Relaxed surfaces of Ni9O10 (P-1)

Miller indices refer to the conventional cell with roughly a = 5.1 Å, b = 5.9 Å, c = 6.6 Å, alpha = 102.8°, beta = 97.9°, gamma = 106.9°. A slab's termination, or an adsorbate's site, needn't be the most stable one. Unless it was free, the lattice is the bulk crystal's, which may come from another functional.

A (10-3) slab with H2O added as an adsorbate (2 H, 36 Ni and 41 O atoms), relaxed in r2SCAN with the first 38 atoms held:
79
Lattice="5.8115 0 0 -0.0515 14.5238 0 0 0 20.4742" pbc="T T F"
O 1.403 4.323 5.664
O 4.307 7.248 5.839
Ni 0.011 0.026 5.864
O 1.302 1.645 5.928
O 4.545 1.64 5.879
Ni 2.892 2.87 5.911
Ni 0.031 2.984 5.938
O 4.409 4.322 5.926
Ni 2.836 5.742 5.949
Ni 0.019 5.782 5.927
O 1.446 7.252 5.9
Ni 2.883 8.699 5.883
Ni 5.777 8.683 5.853
O 1.372 10.186 5.913
O 4.368 10.208 5.889
Ni -0.031 11.574 5.905
Ni 2.876 11.704 5.863
O 1.249 12.913 5.898
O 4.497 12.903 5.887
O 5.713 8.657 7.843
Ni 4.333 1.42 7.904
Ni 1.445 1.495 7.913
O 3.026 2.769 7.941
O 3.022 5.955 7.923
Ni 4.34 7.305 7.944
O 2.931 8.671 7.93
O 2.836 11.615 7.887
Ni 1.426 13.104 7.883
Ni 4.283 13.083 7.892
O 5.752 0.053 7.951
O 5.645 2.785 8.005
Ni 4.332 4.364 7.95
O 5.645 5.961 7.958
Ni 1.41 7.234 7.97
Ni 1.397 10.148 7.975
Ni 4.342 10.168 7.974
O -0.025 11.607 7.993
O 2.945 0.072 8.071
O 4.258 13.016 9.902
O 1.419 1.48 9.979
Ni -0.002 2.942 9.998
Ni 2.858 2.922 10.011
O 4.266 4.417 10.044
Ni 2.859 5.782 10.038
Ni -0.017 5.853 10.003
O 1.558 7.129 10.017
O 4.177 7.134 10.044
Ni 2.869 8.726 10.022
O 1.556 10.305 9.969
O 4.176 10.32 10.032
O 1.45 13.036 10.02
Ni 2.92 0.004 10.081
O 4.366 1.471 10.078
Ni 5.756 11.594 10.059
Ni 2.869 11.669 10.067
Ni 5.725 14.507 10.086
O 1.485 4.431 10.176
Ni 1.367 7.319 12.036
Ni 4.371 7.359 12.014
O 2.788 8.777 12.049
Ni 1.359 10.112 12.035
O 0.087 11.448 12.046
O 0.144 0.168 12.071
O 2.703 0.178 12.088
Ni 4.329 1.379 12.102
Ni 1.42 1.508 12.063
O 0.006 2.881 12.051
O 2.854 2.859 12.11
Ni 4.341 4.395 12.078
O 5.75 5.86 12.059
Ni 4.308 10.227 12.061
O 2.658 11.454 12.094
Ni 1.38 13.062 12.106
Ni 1.421 4.405 12.191
O 2.925 5.868 12.168
O -0.01 8.777 12.31
O 1.622 4.449 14.303
H 2.253 5.184 14.292
H 2.166 3.662 14.44

A (10-3) slab (36 Ni and 40 O atoms), relaxed in r2SCAN with the first 38 atoms held:
76
Lattice="5.8115 0 0 -0.0515 14.5238 0 0 0 20.4742" pbc="T T F"
O 1.403 4.323 5.664
O 4.307 7.248 5.839
Ni 0.011 0.026 5.864
O 1.302 1.645 5.928
O 4.545 1.64 5.879
Ni 2.892 2.87 5.911
Ni 0.031 2.984 5.938
O 4.409 4.322 5.926
Ni 2.836 5.742 5.949
Ni 0.019 5.782 5.927
O 1.446 7.252 5.9
Ni 2.883 8.699 5.883
Ni 5.777 8.683 5.853
O 1.372 10.186 5.913
O 4.368 10.208 5.889
Ni -0.031 11.574 5.905
Ni 2.876 11.704 5.863
O 1.249 12.913 5.898
O 4.497 12.903 5.887
O 5.713 8.657 7.843
Ni 4.333 1.42 7.904
Ni 1.445 1.495 7.913
O 3.026 2.769 7.941
O 3.022 5.955 7.923
Ni 4.34 7.305 7.944
O 2.931 8.671 7.93
O 2.836 11.615 7.887
Ni 1.426 13.104 7.883
Ni 4.283 13.083 7.892
O 5.752 0.053 7.951
O 5.645 2.785 8.005
Ni 4.332 4.364 7.95
O 5.645 5.961 7.958
Ni 1.41 7.234 7.97
Ni 1.397 10.148 7.975
Ni 4.342 10.168 7.974
O -0.025 11.607 7.993
O 2.945 0.072 8.071
O 4.256 13.016 9.904
O 1.413 1.481 9.98
Ni -0.007 2.941 10
Ni 2.859 2.919 10
O 4.271 4.417 10.044
Ni 2.861 5.783 10.031
Ni -0.02 5.853 10.005
O 1.557 7.127 10.017
Ni 2.869 8.724 10.024
O 1.556 10.303 9.969
O 4.175 10.319 10.033
O 1.449 13.036 10.024
Ni 2.918 0.005 10.082
O 4.365 1.474 10.087
O 1.489 4.432 10.134
O 4.18 7.131 10.052
Ni 5.756 11.593 10.06
Ni 2.868 11.668 10.069
Ni 5.724 14.508 10.091
Ni 1.37 7.306 12.047
Ni 4.365 7.346 12.026
O 2.792 8.766 12.048
Ni 1.358 10.105 12.036
O 0.087 11.443 12.045
O 0.14 0.175 12.077
O 2.703 0.186 12.087
Ni 4.324 1.384 12.111
Ni 1.419 1.515 12.069
O 0.018 2.903 12.063
O 2.832 2.88 12.086
Ni 1.423 4.405 12.122
Ni 4.317 4.388 12.091
O 2.894 5.839 12.136
O 5.755 5.835 12.075
Ni 4.308 10.22 12.063
O 2.655 11.448 12.094
Ni 1.378 13.062 12.111
O -0.013 8.765 12.309
